Relaxed structures from a DFT study of gaseous InH; name: indium monohydride

They can include metastable forms and fragments. An ion may have rearranged or come apart. Learned potentials proposed many of the starting structures.

The cation of InH (1 H and 1 In atoms, charge +1, doublet), relaxed in ωB97X-D3(BJ):
2
pbc="F F F"
In 0.468 -0.432 -0.643
H -0.468 0.432 0.643

The anion of InH (1 H and 1 In atoms, charge -1, doublet), relaxed in ωB97X-D3(BJ):
2
pbc="F F F"
In 0.5 -0.468 -0.642
H -0.5 0.468 0.642
